Relaxed structures: Pnma LaYO3(110) on P-3m1 MgBr2(0001)

2 cells of LaYO3(110) on 9 of MgBr2(0001), with [001] along [11-20]; the film is strained by −2.2% and −4.8% in the plane and +3.1% along its normal. The learned potential PET-MAD placed the film on the substrate, for up to three pairs of terminations. DFT then relaxed up to 6 Å on each side of the interface, with the rest of the substrate held and the rest of the film rigid, and the same atoms of each slab alone.

The interface (54 Br, 32 La, 27 Mg, 96 O and 32 Y atoms), relaxed in r2SCAN+rVV10:
241
Lattice="11.4709 0 0 -5.7354 9.9341 0 0 0 51.84" pbc="T T F"
Br 1.914 1.105 6.647
Br 5.737 1.105 6.647
Br 9.561 1.105 6.647
Br 0.002 4.416 6.647
Br 3.826 4.416 6.647
Br 7.649 4.416 6.647
Br -1.91 7.728 6.647
Br 1.914 7.728 6.647
Br 5.737 7.728 6.647
Mg 0 0.002 8.15
Mg 3.824 0.002 8.15
Mg 7.648 0.002 8.15
Mg -1.912 3.314 8.15
Mg 1.912 3.314 8.15
Mg 5.736 3.314 8.15
Mg -3.823 6.625 8.15
Mg 0 6.625 8.15
Mg 3.824 6.625 8.15
Br 0.003 2.209 9.645
Br 3.826 2.209 9.645
Br 7.65 2.209 9.645
Br -1.909 5.52 9.645
Br 1.914 5.52 9.645
Br 5.738 5.52 9.645
Br -3.821 8.832 9.645
Br 0.002 8.832 9.645
Br 3.826 8.832 9.645
Br 1.912 1.104 12.904
Br 5.735 1.104 12.904
Br 9.559 1.104 12.904
Br 0 4.415 12.904
Br 3.824 4.415 12.904
Br 7.647 4.415 12.904
Br -1.912 7.726 12.904
Br 1.912 7.726 12.904
Br 5.735 7.726 12.904
Mg 0 0 14.402
Mg 3.824 0 14.402
Mg 7.647 0 14.402
Mg -1.912 3.311 14.402
Mg 1.912 3.311 14.402
Mg 5.735 3.311 14.402
Mg -3.824 6.623 14.402
Mg 0 6.623 14.402
Mg 3.824 6.623 14.402
Br 0 2.208 15.899
Br 3.824 2.208 15.899
Br 7.647 2.208 15.899
Br -1.912 5.519 15.899
Br 1.912 5.519 15.899
Br 5.735 5.519 15.899
Br -3.824 8.83 15.899
Br 0 8.83 15.899
Br 3.824 8.83 15.899
Br 5.756 1.041 19.117
Br 9.559 1.044 19.125
Br 1.908 1.062 19.126
Br 3.815 4.433 19.129
Br 7.664 4.419 19.082
Br 0.011 4.426 19.159
Br -1.888 7.676 19.159
Br 1.918 7.709 19.22
Br 5.723 7.713 19.155
Mg 1.909 3.287 20.605
Mg 5.775 3.287 20.557
Mg 9.542 3.253 20.578
Mg 7.63 6.608 20.624
Mg -1.904 9.874 20.611
Mg 7.656 0.007 20.709
Mg 0.023 6.612 20.712
Mg 3.837 6.609 20.698
Mg 5.737 9.908 20.659
Br 3.846 2.175 22.018
Br 0.004 2.183 22.11
Br 7.641 2.227 22.115
Br -1.931 5.48 22.134
Br 5.75 5.473 22.131
Br 1.941 5.467 22.221
Br -3.81 8.798 22.156
Br -0.01 8.818 22.205
Br 3.839 8.818 22.211
La 4.139 3.679 24.926
La -1.533 3.607 24.952
O 8.826 1.595 25.094
O 6.332 3.432 25.11
O 0.675 3.46 25.117
O 3.096 1.632 25.155
O -0.864 5.895 25.507
O 4.868 5.917 25.512
Y 1.138 5.381 26.123
Y 6.866 5.355 26.113
Y 9.715 0.035 26.216
Y 4.005 0.059 26.237
O 8.705 4.135 26.843
O 2.979 4.158 26.869
La 1.454 2.167 27.024
La 7.177 2.163 27.017
O -3.688 7.084 27.013
O 2.078 7.114 27.003
O -0.859 1.669 27.361
O 4.896 1.627 27.453
O 2.431 0.084 27.59
O 8.156 0.093 27.586
O -0.706 8.672 27.627
O 5.027 8.704 27.641
La -1.586 6.519 27.677
La 4.165 6.529 27.694
O 5.962 4.543 27.93
O 0.22 4.554 27.932
Y -4.485 8.421 28.588
Y 1.249 8.42 28.587
Y -1.559 3.389 28.673
Y 4.18 3.392 28.682
O 2.333 2.413 29.31
O 8.066 2.414 29.304
La 4.068 0.238 29.649
La 9.8 0.24 29.642
O -2.293 5.229 29.644
O 3.44 5.232 29.65
O 0.218 6.887 29.878
O 5.948 6.883 29.87
O -2.738 8.158 30
O 3.004 8.162 29.994
La 1.221 4.845 30.186
La 6.959 4.844 30.186
O -5.201 9.811 30.228
O 0.539 9.809 30.229
O -0.506 2.788 30.508
O 5.233 2.796 30.519
Y 1.31 1.71 31.188
Y 7.045 1.71 31.188
Y -1.56 6.677 31.184
Y 4.175 6.677 31.184
O 3.125 0.615 31.839
O 8.86 0.615 31.839
O 2.052 3.565 32.155
O 7.788 3.565 32.155
La -4.333 8.524 32.199
La 1.402 8.524 32.199
O -0.454 5.177 32.398
O 5.281 5.177 32.398
O -3.336 6.482 32.499
O 2.399 6.482 32.499
La -1.466 3.145 32.717
La 4.269 3.145 32.717
O -0.811 8.098 32.762
O 4.925 8.098 32.762
O 0.244 1.13 33.079
O 5.98 1.13 33.079
Y 4.176 0.025 33.732
Y 9.911 0.025 33.732
Y 1.307 4.994 33.731
Y 7.042 4.994 33.731
O -3.36 8.848 34.385
O 2.375 8.848 34.385
O 3.428 1.888 34.699
O 9.164 1.888 34.699
La -1.65 6.839 34.747
La 4.086 6.839 34.747
O 0.213 3.502 34.957
O 5.948 3.502 34.957
O -2.664 4.808 35.06
O 3.072 4.808 35.06
La 1.215 1.463 35.269
La 6.95 1.463 35.269
O 0.564 6.421 35.31
O 6.3 6.421 35.31
O -0.504 9.37 35.622
O 5.231 9.37 35.622
Y -1.56 3.311 36.278
Y 4.175 3.311 36.278
Y -4.426 8.278 36.281
Y 1.31 8.278 36.281
O -2.611 7.184 36.933
O 3.125 7.184 36.933
O 2.052 0.2 37.249
O 7.788 0.2 37.249
La 1.402 5.159 37.292
La 7.138 5.159 37.292
O -0.454 1.812 37.491
O 5.281 1.812 37.491
O 2.399 3.117 37.593
O 8.134 3.117 37.593
La -1.466 9.714 37.811
La 4.269 9.714 37.811
O -0.811 4.733 37.856
O 4.925 4.733 37.856
O 0.244 7.699 38.172
O 5.98 7.699 38.172
Y 1.307 1.629 38.825
Y 7.042 1.629 38.825
Y -1.56 6.594 38.825
Y 4.176 6.594 38.825
O 2.375 5.483 39.479
O 8.111 5.483 39.479
La -1.639 3.453 39.814
La 4.097 3.453 39.814
O -2.325 8.439 39.774
O 3.411 8.439 39.774
O 0.135 0.143 40.007
O 5.871 0.143 40.007
O 3.098 1.42 40.115
O 8.834 1.42 40.115
La -4.531 8.073 40.346
La 1.204 8.073 40.346
O 0.578 3.072 40.371
O 6.313 3.072 40.371
O -0.522 5.915 40.712
O 5.214 5.915 40.712
Y 1.324 4.922 41.333
Y 7.059 4.922 41.333
Y -1.613 9.827 41.416
Y 4.123 9.827 41.416
O 3.126 3.773 42.032
O 8.861 3.773 42.032
La 1.291 1.793 42.339
La 7.027 1.793 42.339
O -3.651 6.741 42.443
O 2.084 6.741 42.443
O -3.568 9.602 42.397
O 2.168 9.602 42.397
O -0.428 8.236 42.453
O 5.307 8.236 42.453
O 4.922 1.269 42.956
O 10.658 1.269 42.956
La -1.398 6.162 42.991
La 4.337 6.162 42.991
O 0.148 4.201 43.215
O 5.884 4.201 43.215
Y 3.993 2.99 43.847
Y 9.728 2.99 43.847
Y -4.536 8.211 43.755
Y 1.199 8.211 43.755
O 2.007 2.428 44.512
O 7.743 2.428 44.512
O -2.315 4.908 44.862
O 3.421 4.908 44.862
O 0.327 6.614 44.867
O 6.063 6.614 44.867
La 1.269 4.596 45.225
La 7.005 4.596 45.225

The strained slab of Pnma LaYO3(110) alone (32 La, 96 O and 32 Y atoms), relaxed in r2SCAN+rVV10:
160
Lattice="11.4709 0 0 -5.7354 9.9341 0 0 0 33.6" pbc="T T F"
La -1.58 3.647 6.665
La 4.169 3.635 6.678
O 3.123 1.62 6.911
O 8.866 1.626 6.917
O 0.603 3.418 6.907
O 6.357 3.425 6.903
O -0.867 5.878 7.289
O 4.869 5.873 7.291
Y 1.126 5.334 7.925
Y 6.864 5.34 7.929
Y 4.009 0.053 8.03
Y 9.752 0.057 8.034
O 2.986 4.115 8.621
O 8.725 4.118 8.622
La 1.451 2.15 8.811
La 7.19 2.151 8.81
O -3.677 7.07 8.814
O 2.05 7.064 8.817
O 4.902 1.622 9.231
O -0.831 1.611 9.254
O 2.425 0.073 9.373
O 8.162 0.071 9.371
O -0.706 8.667 9.42
O 5.031 8.659 9.415
La -1.577 6.509 9.47
La 4.152 6.507 9.468
O 0.23 4.532 9.738
O 5.965 4.532 9.737
Y -4.487 8.406 10.383
Y 1.249 8.407 10.384
Y -1.557 3.379 10.47
Y 4.178 3.377 10.47
O 2.329 2.402 11.097
O 8.063 2.403 11.097
La 4.066 0.226 11.447
La 9.802 0.226 11.448
O -2.297 5.224 11.433
O 3.439 5.222 11.434
O 0.214 6.876 11.671
O 5.95 6.875 11.671
O -2.738 8.151 11.795
O 2.997 8.15 11.794
La 1.221 4.837 11.986
La 6.957 4.836 11.985
O -5.199 9.797 12.024
O 0.536 9.798 12.023
O -0.509 2.783 12.311
O 5.226 2.781 12.31
Y 1.307 1.699 12.982
Y 7.043 1.699 12.982
Y -1.563 6.666 12.978
Y 4.173 6.666 12.978
O 3.122 0.604 13.633
O 8.857 0.604 13.633
O 2.05 3.555 13.949
O 7.785 3.555 13.949
La -4.336 8.513 13.993
La 1.4 8.513 13.993
O -0.457 5.167 14.192
O 5.279 5.167 14.192
O -3.339 6.471 14.293
O 2.396 6.471 14.293
La -1.469 3.135 14.511
La 4.266 3.135 14.511
O -0.813 8.088 14.556
O 4.922 8.088 14.556
O 0.242 1.119 14.873
O 5.977 1.119 14.873
Y 4.173 0.015 15.526
Y 9.908 0.015 15.526
Y 1.304 4.983 15.526
Y 7.039 4.983 15.526
O -3.363 8.837 16.18
O 2.372 8.837 16.18
O 3.426 1.877 16.493
O 9.161 1.877 16.493
La -1.652 6.828 16.541
La 4.083 6.828 16.541
O 0.21 3.491 16.751
O 5.945 3.491 16.751
O -2.666 4.798 16.854
O 3.069 4.798 16.854
La 1.212 1.452 17.063
La 6.947 1.452 17.063
O 0.562 6.41 17.105
O 6.297 6.41 17.105
O -0.507 9.36 17.416
O 5.229 9.36 17.416
Y -1.563 3.301 18.072
Y 4.173 3.301 18.072
Y -4.428 8.268 18.075
Y 1.307 8.268 18.075
O -2.613 7.173 18.727
O 3.122 7.173 18.727
O 2.05 0.189 19.043
O 7.785 0.189 19.043
La 1.4 5.148 19.087
La 7.135 5.148 19.087
O -0.457 1.801 19.285
O 5.279 1.801 19.285
O 2.396 3.106 19.387
O 8.132 3.106 19.387
O -0.813 4.722 19.65
O 4.922 4.722 19.65
La -1.469 9.704 19.605
La 4.266 9.704 19.605
O 0.242 7.688 19.966
O 5.977 7.688 19.966
Y 1.304 1.618 20.619
Y 7.039 1.618 20.619
Y -1.562 6.583 20.619
Y 4.173 6.583 20.619
O 2.373 5.472 21.273
O 8.108 5.472 21.273
La -1.641 3.442 21.608
La 4.094 3.442 21.608
O -2.327 8.428 21.568
O 3.408 8.428 21.568
O 0.132 0.132 21.801
O 5.868 0.132 21.801
O 3.095 1.41 21.909
O 8.831 1.41 21.909
La -4.534 8.062 22.14
La 1.202 8.062 22.14
O 0.575 3.061 22.165
O 6.31 3.061 22.165
O -0.524 5.904 22.506
O 5.211 5.904 22.506
Y 1.321 4.911 23.127
Y 7.057 4.911 23.127
Y -1.616 9.816 23.21
Y 4.12 9.816 23.21
O 3.123 3.762 23.826
O 8.859 3.762 23.826
La 1.289 1.782 24.133
La 7.024 1.782 24.133
O -3.654 6.73 24.237
O 2.081 6.73 24.237
O -0.431 8.225 24.247
O 5.304 8.225 24.247
O -3.571 9.591 24.192
O 2.165 9.591 24.192
O 4.92 1.258 24.75
O 10.655 1.258 24.75
La -1.401 6.151 24.785
La 4.334 6.151 24.785
O 0.146 4.19 25.009
O 5.881 4.19 25.009
Y -4.539 8.2 25.549
Y 1.197 8.2 25.549
Y 3.99 2.979 25.641
Y 9.725 2.979 25.641
O 2.005 2.417 26.306
O 7.74 2.417 26.306
O -2.318 4.897 26.656
O 3.418 4.897 26.656
O 0.325 6.603 26.662
O 6.06 6.603 26.662
La 1.266 4.585 27.02
La 7.002 4.585 27.02
